Relaxed structures from a DFT study of Cl substituting for Ni at the Σ5 (210)[001] symmetric tilt grain boundary in fluorite NiSi2

They can include metastable forms and reference structures, such as a clean host or a free molecule. Learned potentials proposed many of the starting structures, and made any amorphous part.

A periodic cell (84 Ni and 168 Si atoms), relaxed in r2SCAN with the first 42 atoms held:
252
Lattice="10.7722 0 0 5.3861 12.0437 0 0 0 25.7388" pbc="T T T"
Si 12.147 4.046 0.102
Si 4.014 4.057 0.12
Ni 2.696 5.966 0.09
Si 9.455 10.068 0.102
Si 12.093 10.079 0.12
Ni 10.775 11.988 0.09
Si 9.263 4.115 0.163
Si 6.57 10.136 0.163
Si 6.797 3.93 0.279
Si 14.876 9.952 0.279
Ni 10.621 0.058 0.409
Ni 7.928 6.08 0.409
Si 1.195 1.73 1.262
Si 4.316 1.717 1.298
Si 9.155 1.817 1.287
Si 12.395 7.739 1.298
Si 6.462 7.84 1.287
Si 9.274 7.751 1.262
Ni 6.696 1.787 1.36
Ni 4.003 7.809 1.36
Ni 10.716 3.628 1.915
Ni 8.023 9.65 1.915
Ni 5.268 3.761 1.99
Ni 13.347 9.783 1.99
Si 3.988 5.501 23.761
Si 6.817 5.533 23.784
Si 9.336 5.643 23.813
Si 12.13 5.596 23.805
Si 12.068 11.523 23.761
Si 9.437 11.618 23.805
Si 14.896 11.555 23.784
Si 6.643 11.665 23.813
Ni 5.478 3.757 24.126
Ni 10.667 3.772 24.136
Ni 7.974 9.794 24.136
Ni 13.557 9.779 24.126
Si 9.615 1.795 24.716
Si 6.922 7.817 24.716
Si 6.573 1.77 24.83
Si 3.88 7.792 24.83
Si 2.765 2.062 25.245
Si 10.844 8.084 25.245
Si 12.137 5.446 2.303
Si 3.984 5.643 2.287
Si 9.446 11.467 2.309
Si 12.066 11.665 2.292
Si 6.719 5.475 2.422
Si 9.373 5.475 2.356
Si 6.678 11.495 2.355
Si 14.8 11.495 2.422
Ni 2.696 1.211 3.014
Ni 10.78 7.234 3.012
Ni 8.158 1.22 3.223
Ni 5.459 7.246 3.214
Si 6.718 2.995 3.589
Si 9.424 9.038 3.644
Si 14.795 9.021 3.595
Si 4.006 3.03 3.685
Si 9.457 3.019 3.741
Si 12.11 3.011 3.651
Si 6.759 9.044 3.733
Si 12.086 9.057 3.691
Ni 2.655 4.872 4.14
Ni 8.105 4.845 4.195
Ni 5.41 10.866 4.196
Ni 10.739 10.897 4.153
Si 1.381 0.591 4.837
Si 4.019 0.61 4.827
Si 9.465 6.614 4.833
Si 12.103 6.637 4.828
Si 6.739 0.583 4.877
Si 9.47 0.584 4.907
Si 4.029 6.615 4.86
Si 6.776 6.612 4.889
Ni 5.379 2.385 5.472
Ni 10.838 2.386 5.52
Ni 8.147 8.414 5.495
Ni 13.453 8.416 5.482
Si 4.03 4.225 5.968
Si 6.742 4.192 5.979
Si 9.452 4.208 6.007
Si 12.155 4.231 5.999
Si 6.758 10.23 6.008
Si 14.825 10.216 5.994
Si 9.458 10.254 6.005
Si 12.113 10.253 5.995
Ni 5.387 5.983 6.645
Ni 10.796 5.998 6.641
Ni 8.093 12.019 6.646
Ni 13.486 11.997 6.685
Si 6.755 7.774 7.234
Si 6.739 1.749 7.256
Si 9.459 1.743 7.276
Si 1.379 1.762 7.29
Si 4.066 1.759 7.26
Si 4.041 7.795 7.266
Si 9.467 7.794 7.26
Si 12.139 7.803 7.286
Ni 2.729 3.608 7.776
Ni 8.095 3.578 7.761
Ni 5.414 9.602 7.76
Ni 10.794 9.632 7.781
Si 6.743 5.357 8.411
Si 9.457 5.363 8.422
Si 12.132 5.38 8.43
Si 6.756 11.396 8.44
Si 9.437 11.408 8.444
Si 4.085 5.377 8.453
Si 12.164 11.379 8.512
Si 14.825 11.365 8.49
Ni 8.1 7.137 9.024
Ni 5.411 1.12 9.073
Ni 10.801 1.111 9.101
Ni 13.485 7.152 9.08
Si 6.771 8.983 9.54
Si 6.765 2.929 9.592
Si 9.444 2.922 9.554
Si 1.374 2.962 9.579
Si 4.093 2.966 9.557
Si 4.079 9.002 9.64
Si 9.424 9.007 9.565
Si 12.118 9.01 9.654
Ni 5.457 4.741 10.247
Ni 10.79 4.733 10.229
Ni 8.093 10.811 10.25
Ni 13.498 10.763 10.29
Si 4.114 0.527 10.918
Si 4.051 6.546 10.869
Si 6.833 6.495 10.882
Si 9.361 6.509 10.905
Si 12.138 6.56 10.867
Si 9.498 0.418 10.984
Si 6.724 0.455 10.982
Si 1.334 0.557 10.966
Ni 8.112 2.331 11.296
Ni 2.745 2.391 11.308
Ni 5.496 8.284 11.276
Ni 10.678 8.283 11.269
Si 9.325 4.224 11.902
Si 6.579 10.246 11.856
Si 4.081 4.228 11.976
Si 12.187 4.26 12.001
Si 9.565 10.26 11.977
Si 6.773 4.235 12.14
Si 13.379 9.977 12.396
Ni 5.376 0.012 12.933
Ni 2.719 6.016 12.86
Si 9.582 1.897 13.04
Si 4.005 7.988 12.998
Si 12.163 7.956 13.002
Si 4.163 1.973 13.113
Si 6.646 2.023 13.117
Si 6.891 7.924 13.06
Si 9.329 8.083 13.147
Si 1.27 2.08 13.154
Ni 8.115 5.893 13.178
Ni 5.566 11.979 13.155
Si 14.982 10.32 14.124
Si 9.61 4.181 14.232
Si 6.992 10.218 14.166
Si 11.823 10.308 14.187
Ni 12.139 4.233 14.262
Si 3.75 4.274 14.328
Ni 9.467 10.233 14.251
Ni 8.197 2.283 14.819
Ni 5.446 8.427 14.792
Ni 2.771 2.225 14.88
Ni 10.866 8.225 14.851
Si 4.097 0.353 15.187
Si 9.501 0.492 15.243
Si 6.736 0.553 15.227
Si 6.762 6.423 15.152
Si 12.186 6.377 15.186
Si 4.048 6.618 15.232
Si 1.333 0.513 15.289
Si 9.367 6.515 15.26
Ni 5.291 4.82 15.949
Ni 13.452 10.783 15.894
Ni 10.696 4.799 16.108
Ni 7.996 10.804 16.092
Si 6.733 3.039 16.43
Si 12.119 3.015 16.494
Si 4.048 9.014 16.53
Si 9.434 9.023 16.466
Si 4.062 2.965 16.593
Si 9.388 2.987 16.616
Si 6.704 8.989 16.605
Si 12.12 8.986 16.564
Ni 5.414 1.137 17.029
Ni 13.487 7.176 17.04
Ni 10.752 1.151 17.086
Ni 8.04 7.179 17.055
Si 4.025 5.402 17.748
Si 6.677 5.41 17.685
Si 12.128 11.418 17.706
Si 14.768 11.431 17.713
Si 9.375 5.434 17.776
Si 12.12 5.428 17.76
Si 6.702 11.441 17.789
Si 9.421 11.449 17.751
Ni 2.678 3.611 18.384
Ni 8.013 3.633 18.371
Ni 5.329 9.645 18.38
Ni 10.765 9.649 18.358
Si 6.698 1.802 18.849
Si 1.325 1.81 18.883
Si 4.052 1.787 18.87
Si 9.39 1.809 18.88
Si 4.011 7.809 18.88
Si 6.707 7.818 18.874
Si 9.402 7.838 18.856
Si 12.12 7.822 18.867
Ni 8.05 0.019 19.509
Ni 5.363 6.043 19.529
Ni 10.769 6.069 19.548
Ni 2.695 0.042 19.555
Si 6.702 4.257 20.137
Si 9.402 4.278 20.116
Si 6.717 10.295 20.123
Si 14.779 10.28 20.14
Si 4.015 4.242 20.164
Si 12.102 4.255 20.16
Si 9.422 10.278 20.153
Si 12.091 10.266 20.159
Ni 5.372 2.414 20.645
Ni 10.729 2.438 20.636
Ni 13.447 8.438 20.646
Ni 8.051 8.46 20.628
Si 6.723 0.639 21.305
Si 9.391 0.65 21.3
Si 1.343 0.694 21.339
Si 4.029 6.662 21.32
Si 6.705 6.675 21.305
Si 9.425 6.714 21.338
Si 4.007 0.669 21.372
Si 12.082 6.692 21.37
Ni 8.072 4.92 21.905
Ni 5.377 10.941 21.903
Ni 2.674 4.899 21.951
Ni 10.757 10.919 21.953
Si 6.741 3.054 22.425
Si 9.39 3.093 22.415
Si 6.702 9.113 22.411
Si 14.82 9.074 22.428
Si 4.041 3.047 22.511
Si 12.074 3.081 22.508
Si 9.383 9.103 22.508
Si 12.119 9.07 22.514
Ni 2.653 1.309 23.136
Ni 8.066 1.264 23.113
Ni 5.375 7.289 23.117
Ni 10.733 7.33 23.137

A periodic cell (1 Cl, 83 Ni and 168 Si atoms), relaxed in r2SCAN with the first 42 atoms held:
252
Lattice="10.7722 0 0 5.3861 12.0437 0 0 0 25.7388" pbc="T T T"
Si 12.147 4.046 0.102
Si 4.014 4.057 0.12
Ni 2.696 5.966 0.09
Si 9.455 10.068 0.102
Si 12.093 10.079 0.12
Ni 10.775 11.988 0.09
Si 9.263 4.115 0.163
Si 6.57 10.136 0.163
Si 6.797 3.93 0.279
Si 14.876 9.952 0.279
Ni 10.621 0.058 0.409
Ni 7.928 6.08 0.409
Si 1.195 1.73 1.262
Si 4.316 1.717 1.298
Si 9.155 1.817 1.287
Si 12.395 7.739 1.298
Si 6.462 7.84 1.287
Si 9.274 7.751 1.262
Ni 6.696 1.787 1.36
Ni 4.003 7.809 1.36
Ni 10.716 3.628 1.915
Ni 8.023 9.65 1.915
Ni 5.268 3.761 1.99
Ni 13.347 9.783 1.99
Si 3.988 5.501 23.761
Si 6.817 5.533 23.784
Si 9.336 5.643 23.813
Si 12.13 5.596 23.805
Si 12.068 11.523 23.761
Si 9.437 11.618 23.805
Si 14.896 11.555 23.784
Si 6.643 11.665 23.813
Ni 5.478 3.757 24.126
Ni 10.667 3.772 24.136
Ni 7.974 9.794 24.136
Ni 13.557 9.779 24.126
Si 9.615 1.795 24.716
Si 6.922 7.817 24.716
Si 6.573 1.77 24.83
Si 3.88 7.792 24.83
Si 2.765 2.062 25.245
Si 10.844 8.084 25.245
Si 12.134 5.449 2.291
Si 3.981 5.644 2.277
Si 9.446 11.466 2.309
Si 12.065 11.665 2.286
Si 6.716 5.476 2.419
Si 9.371 5.474 2.354
Si 6.673 11.493 2.357
Si 14.794 11.498 2.419
Ni 2.695 1.21 3.008
Ni 10.78 7.233 3.014
Ni 8.15 1.221 3.218
Ni 5.452 7.244 3.212
Si 6.711 2.994 3.595
Si 12.112 3.016 3.641
Si 9.427 9.041 3.631
Si 14.788 9.019 3.598
Si 3.999 3.034 3.682
Si 9.45 3.02 3.733
Si 6.748 9.049 3.719
Si 12.088 9.056 3.694
Ni 2.653 4.884 4.116
Ni 8.099 4.845 4.194
Ni 5.394 10.866 4.198
Ni 10.746 10.896 4.152
Si 1.376 0.584 4.823
Si 4.013 0.601 4.816
Si 9.461 6.615 4.832
Si 12.104 6.642 4.832
Si 6.735 0.592 4.878
Si 9.458 0.59 4.904
Si 4.02 6.623 4.859
Si 6.767 6.611 4.887
Ni 5.357 2.382 5.478
Ni 10.839 2.385 5.496
Ni 8.14 8.418 5.46
Ni 13.449 8.424 5.497
Si 4.014 4.244 5.95
Si 6.725 4.194 5.975
Si 9.45 4.207 5.998
Si 12.147 4.246 5.968
Si 6.743 10.215 6
Si 9.459 10.242 5.995
Si 14.812 10.23 6.003
Si 12.114 10.265 6.001
Ni 10.797 6 6.649
Ni 8.085 11.985 6.626
Ni 5.37 5.987 6.652
Ni 13.476 12.029 6.702
Si 1.39 1.732 7.24
Si 4.03 1.724 7.239
Si 6.726 7.802 7.191
Si 9.476 7.822 7.215
Si 6.712 1.768 7.278
Si 9.464 1.766 7.262
Si 4.025 7.797 7.29
Si 12.132 7.813 7.304
Ni 2.705 3.604 7.735
Ni 8.087 3.592 7.74
Ni 5.403 9.609 7.768
Ni 10.789 9.646 7.78
Si 6.755 5.394 8.416
Si 9.409 5.407 8.401
Si 6.766 11.396 8.446
Si 9.41 11.406 8.445
Si 4.073 5.407 8.477
Si 12.095 5.403 8.474
Si 12.146 11.381 8.51
Si 14.831 11.368 8.482
Ni 8.088 7.227 8.925
Ni 5.354 1.131 9.117
Ni 10.846 1.145 9.092
Ni 13.457 7.133 9.102
Si 4.27 3.088 9.376
Si 11.919 3.096 9.399
Si 9.368 2.918 9.553
Si 6.791 2.953 9.605
Si 6.768 9.009 9.557
Si 9.41 9.047 9.57
Si 4.069 8.946 9.654
Si 12.099 8.967 9.669
Ni 5.497 4.764 10.241
Ni 10.64 4.749 10.278
Ni 13.499 10.723 10.263
Ni 8.089 10.872 10.315
Si 6.839 6.487 10.814
Si 9.298 6.565 10.794
Si 9.471 0.398 10.912
Cl 2.729 3.261 10.923
Si 4.254 0.416 11.04
Si 6.743 0.374 10.961
Si 4.013 6.449 10.981
Si 12.15 6.466 10.985
Si 1.154 0.451 11.077
Ni 8.103 2.239 11.282
Ni 5.505 8.273 11.275
Ni 10.639 8.271 11.277
Si 8.815 4.388 11.846
Si 6.494 10.234 11.88
Si 9.596 10.229 12.017
Si 5.341 3.884 12.345
Si 11.149 3.957 12.388
Si 13.37 9.963 12.365
Si 1.289 1.846 13.025
Si 4.226 1.798 12.954
Si 6.743 1.911 13.048
Si 9.56 1.897 13.022
Si 4.05 8.028 12.989
Si 12.115 7.988 13
Ni 13.508 6.19 13.127
Si 6.875 7.872 13.075
Ni 10.964 11.965 13.141
Si 9.361 8.055 13.204
Ni 5.446 11.954 13.484
Ni 8.19 5.944 13.595
Si 3.762 4.303 14.113
Si 6.819 4.24 14.178
Si 7.046 10.17 14.172
Si 14.887 10.261 14.188
Si 9.637 4.235 14.259
Ni 12.213 4.248 14.293
Ni 9.466 10.199 14.267
Si 11.928 10.218 14.263
Ni 2.831 2.187 14.666
Ni 8.165 2.398 14.812
Ni 5.45 8.421 14.831
Ni 10.901 8.252 14.91
Si 4.114 0.339 15.172
Si 6.768 0.533 15.226
Si 12.188 6.388 15.203
Si 4.03 6.593 15.187
Si 1.375 0.526 15.325
Si 9.459 0.526 15.295
Si 6.739 6.558 15.317
Si 9.476 6.556 15.405
Ni 5.337 4.777 15.9
Ni 13.462 10.793 15.963
Ni 8.025 10.81 16.123
Ni 10.73 4.778 16.165
Si 1.405 2.983 16.389
Si 4.045 2.93 16.472
Si 6.734 3.003 16.533
Si 9.442 9.024 16.505
Si 9.422 2.991 16.638
Si 4.061 9.011 16.562
Si 6.722 9.017 16.636
Si 12.154 8.981 16.619
Ni 5.428 1.138 17.009
Ni 13.517 7.162 17.05
Ni 10.777 1.17 17.089
Ni 8.053 7.19 17.132
Si 4.045 5.381 17.712
Si 6.688 5.405 17.71
Si 12.121 11.415 17.735
Si 14.803 11.439 17.734
Si 9.39 5.426 17.809
Si 12.157 5.421 17.781
Si 6.707 11.446 17.794
Si 9.447 11.447 17.767
Ni 2.715 3.581 18.309
Ni 8.016 3.623 18.387
Ni 5.343 9.646 18.405
Ni 10.776 9.637 18.389
Si 1.345 1.816 18.882
Si 4.068 1.782 18.852
Si 6.701 1.784 18.877
Si 9.412 1.808 18.89
Si 4.024 7.805 18.896
Si 6.707 7.829 18.919
Si 9.42 7.84 18.91
Si 12.14 7.807 18.887
Ni 8.064 0.021 19.515
Ni 5.367 6.027 19.515
Ni 2.706 0.042 19.554
Ni 10.784 6.063 19.564
Si 4.022 4.224 20.14
Si 12.127 4.24 20.129
Si 9.412 4.275 20.132
Si 6.732 10.297 20.139
Si 6.705 4.249 20.153
Si 9.422 10.274 20.169
Si 12.107 10.264 20.176
Si 14.784 10.279 20.153
Ni 10.748 2.443 20.639
Ni 5.373 2.405 20.65
Ni 13.458 8.435 20.659
Ni 8.055 8.459 20.661
Si 6.73 0.635 21.315
Si 1.352 0.696 21.338
Si 9.401 0.656 21.306
Si 4.034 6.653 21.314
Si 6.707 6.668 21.307
Si 9.432 6.71 21.349
Si 4.01 0.668 21.377
Si 12.092 6.69 21.385
Ni 2.682 4.886 21.932
Ni 8.074 4.918 21.91
Ni 5.381 10.947 21.906
Ni 10.76 10.918 21.956
Si 6.742 3.05 22.43
Si 9.398 3.091 22.416
Si 6.699 9.116 22.423
Si 14.827 9.077 22.435
Si 4.044 3.043 22.512
Si 12.079 3.081 22.512
Si 9.39 9.103 22.524
Si 12.122 9.066 22.52
Ni 2.654 1.308 23.139
Ni 8.07 1.266 23.114
Ni 5.375 7.286 23.113
Ni 10.736 7.329 23.143

A periodic cell (1 Cl, 83 Ni and 168 Si atoms), relaxed in r2SCAN with the first 42 atoms held:
252
Lattice="10.7722 0 0 5.3861 12.0437 0 0 0 25.7388" pbc="T T T"
Si 12.147 4.046 0.102
Si 4.014 4.057 0.12
Ni 2.696 5.966 0.09
Si 9.455 10.068 0.102
Si 12.093 10.079 0.12
Ni 10.775 11.988 0.09
Si 9.263 4.115 0.163
Si 6.57 10.136 0.163
Si 6.797 3.93 0.279
Si 14.876 9.952 0.279
Ni 10.621 0.058 0.409
Ni 7.928 6.08 0.409
Si 1.195 1.73 1.262
Si 4.316 1.717 1.298
Si 9.155 1.817 1.287
Si 12.395 7.739 1.298
Si 6.462 7.84 1.287
Si 9.274 7.751 1.262
Ni 6.696 1.787 1.36
Ni 4.003 7.809 1.36
Ni 10.716 3.628 1.915
Ni 8.023 9.65 1.915
Ni 5.268 3.761 1.99
Ni 13.347 9.783 1.99
Si 3.988 5.501 23.761
Si 6.817 5.533 23.784
Si 9.336 5.643 23.813
Si 12.13 5.596 23.805
Si 12.068 11.523 23.761
Si 9.437 11.618 23.805
Si 14.896 11.555 23.784
Si 6.643 11.665 23.813
Ni 5.478 3.757 24.126
Ni 10.667 3.772 24.136
Ni 7.974 9.794 24.136
Ni 13.557 9.779 24.126
Si 9.615 1.795 24.716
Si 6.922 7.817 24.716
Si 6.573 1.77 24.83
Si 3.88 7.792 24.83
Si 2.765 2.062 25.245
Si 10.844 8.084 25.245
Si 12.138 5.44 2.285
Si 9.372 5.47 2.346
Si 3.98 5.637 2.27
Si 9.446 11.461 2.304
Si 12.063 11.662 2.282
Si 6.718 5.47 2.414
Si 6.675 11.489 2.352
Si 14.797 11.494 2.413
Ni 2.697 1.201 3.008
Ni 10.785 7.225 3.001
Ni 8.15 1.208 3.212
Ni 5.45 7.238 3.193
Si 6.718 2.984 3.58
Si 12.105 2.995 3.636
Si 9.433 9.035 3.612
Si 14.791 9.011 3.585
Si 4.008 3.014 3.675
Si 9.447 3.006 3.724
Si 6.746 9.04 3.703
Si 12.084 9.048 3.681
Ni 2.652 4.855 4.113
Ni 10.742 10.886 4.142
Ni 8.105 4.832 4.183
Ni 5.399 10.854 4.189
Si 1.376 0.574 4.82
Si 4.021 0.595 4.816
Si 4.012 6.604 4.822
Si 6.775 6.6 4.849
Si 9.466 6.6 4.809
Si 12.11 6.62 4.804
Si 6.738 0.57 4.871
Si 9.451 0.565 4.895
Ni 8.149 8.41 5.424
Ni 5.387 2.366 5.457
Ni 10.818 2.358 5.487
Ni 13.446 8.4 5.469
Si 4.025 4.198 5.934
Si 6.742 4.17 5.964
Si 9.448 4.186 5.993
Si 12.136 4.202 5.953
Si 6.757 10.206 5.981
Si 9.453 10.233 5.982
Si 12.109 10.238 5.98
Si 14.811 10.204 5.98
Ni 5.369 5.966 6.583
Ni 10.807 5.975 6.609
Ni 8.091 11.99 6.625
Ni 13.468 11.981 6.676
Si 6.731 7.767 7.131
Si 1.353 1.713 7.247
Si 4.071 1.724 7.232
Si 4.035 7.768 7.242
Si 9.488 7.794 7.167
Si 6.73 1.743 7.271
Si 9.445 1.719 7.253
Si 12.123 7.792 7.266
Ni 2.702 3.546 7.696
Ni 5.409 9.572 7.73
Ni 8.1 3.552 7.755
Ni 10.787 9.622 7.761
Si 6.725 5.32 8.343
Si 4.015 5.353 8.347
Si 9.461 5.341 8.39
Si 12.151 5.343 8.379
Si 6.753 11.36 8.411
Si 9.422 11.38 8.43
Si 12.152 11.35 8.495
Si 14.802 11.316 8.465
Ni 8.107 7.148 8.829
Ni 13.461 7.139 9.048
Ni 5.394 1.095 9.059
Ni 10.777 1.055 9.057
Si 1.363 2.908 9.498
Si 4.04 2.924 9.515
Si 9.449 2.895 9.541
Si 6.772 8.939 9.496
Si 9.405 8.965 9.526
Si 4.069 8.963 9.606
Si 6.749 2.947 9.654
Si 12.07 8.959 9.654
Ni 5.329 4.736 10.072
Ni 10.856 4.684 10.157
Ni 8.073 10.761 10.232
Ni 13.481 10.691 10.272
Si 6.757 6.524 10.568
Si 9.25 6.414 10.786
Si 4.043 6.514 10.835
Si 12.126 6.521 10.841
Si 6.729 0.409 10.892
Si 9.486 0.355 10.945
Si 1.3 0.505 10.917
Si 4.086 0.493 10.879
Ni 5.486 8.264 11.248
Ni 8.167 2.247 11.288
Ni 2.649 2.318 11.273
Ni 10.597 8.186 11.262
Si 4.009 4.159 11.838
Si 9.301 4.214 11.807
Si 6.51 10.25 11.831
Si 9.566 10.226 11.95
Si 12.163 4.225 11.986
Si 13.373 9.912 12.393
Ni 2.731 5.961 12.842
Cl 6.808 5.252 12.878
Ni 10.758 12.038 12.869
Si 9.583 1.813 13.046
Si 6.71 1.859 13.002
Si 4.166 1.979 13.04
Si 4.027 7.934 12.983
Si 12.123 7.887 12.985
Si 6.89 8.119 13.039
Si 1.273 2.058 13.169
Si 9.281 8.114 13.167
Ni 5.591 11.948 13.242
Si 14.969 10.287 14.131
Si 9.765 4.126 14.154
Si 7.007 10.26 14.176
Ni 9.464 10.25 14.227
Si 11.804 10.264 14.173
Si 6.445 3.787 14.309
Si 3.784 4.248 14.279
Ni 12.158 4.194 14.274
Ni 8.195 2.371 14.829
Ni 5.453 8.392 14.813
Ni 2.825 2.223 14.864
Ni 10.823 8.189 14.855
Si 4.105 0.337 15.196
Si 6.724 0.536 15.187
Si 12.182 6.368 15.188
Si 4.003 6.593 15.207
Si 1.375 0.523 15.325
Si 9.488 0.501 15.251
Si 9.269 6.486 15.294
Si 6.789 6.618 15.465
Ni 13.434 10.792 15.876
Ni 5.344 4.796 15.959
Ni 10.708 4.799 16.114
Ni 8.015 10.789 16.119
Si 1.362 3.002 16.489
Si 4.043 9.027 16.529
Si 9.448 9.015 16.507
Si 4.039 2.953 16.632
Si 6.782 2.973 16.621
Si 9.432 2.993 16.643
Si 6.724 8.993 16.649
Si 12.108 8.972 16.551
Ni 5.432 1.13 17.041
Ni 13.497 7.175 17.041
Ni 10.759 1.14 17.082
Ni 8.089 7.229 17.257
Si 12.144 11.415 17.718
Si 14.766 11.427 17.711
Si 4.021 5.393 17.758
Si 6.71 5.429 17.768
Si 9.414 5.443 17.813
Si 12.118 5.437 17.776
Si 6.707 11.439 17.799
Si 9.439 11.44 17.768
Ni 2.669 3.61 18.393
Ni 8.04 3.63 18.41
Ni 5.324 9.645 18.385
Ni 10.8 9.652 18.376
Si 1.327 1.803 18.893
Si 4.054 1.784 18.887
Si 6.712 1.775 18.906
Si 9.416 1.801 18.895
Si 4.011 7.812 18.89
Si 12.137 7.819 18.876
Si 6.692 7.854 18.967
Si 9.451 7.868 18.956
Ni 8.071 0.017 19.522
Ni 5.353 6.037 19.537
Ni 2.702 0.038 19.562
Ni 10.795 6.071 19.581
Si 9.424 4.285 20.143
Si 6.721 10.297 20.136
Si 4.01 4.235 20.182
Si 6.705 4.258 20.164
Si 12.114 4.253 20.178
Si 9.431 10.278 20.163
Si 12.111 10.27 20.176
Si 14.782 10.278 20.152
Ni 10.743 2.438 20.65
Ni 5.373 2.412 20.658
Ni 13.454 8.436 20.659
Ni 8.057 8.482 20.688
Si 6.731 0.635 21.319
Si 1.35 0.693 21.348
Si 9.4 0.653 21.311
Si 4.024 6.656 21.328
Si 6.709 6.68 21.319
Si 4.008 0.668 21.384
Si 9.43 6.72 21.355
Si 12.098 6.692 21.393
Ni 8.076 4.924 21.913
Ni 5.378 10.944 21.907
Ni 2.678 4.891 21.967
Ni 10.761 10.92 21.955
Si 6.745 3.054 22.436
Si 9.393 3.092 22.421
Si 6.694 9.123 22.435
Si 14.826 9.077 22.435
Si 4.042 3.043 22.523
Si 12.078 3.078 22.519
Si 9.393 9.111 22.534
Si 12.12 9.07 22.519
Ni 2.654 1.307 23.143
Ni 8.068 1.266 23.116
Ni 5.373 7.288 23.117
Ni 10.736 7.331 23.145
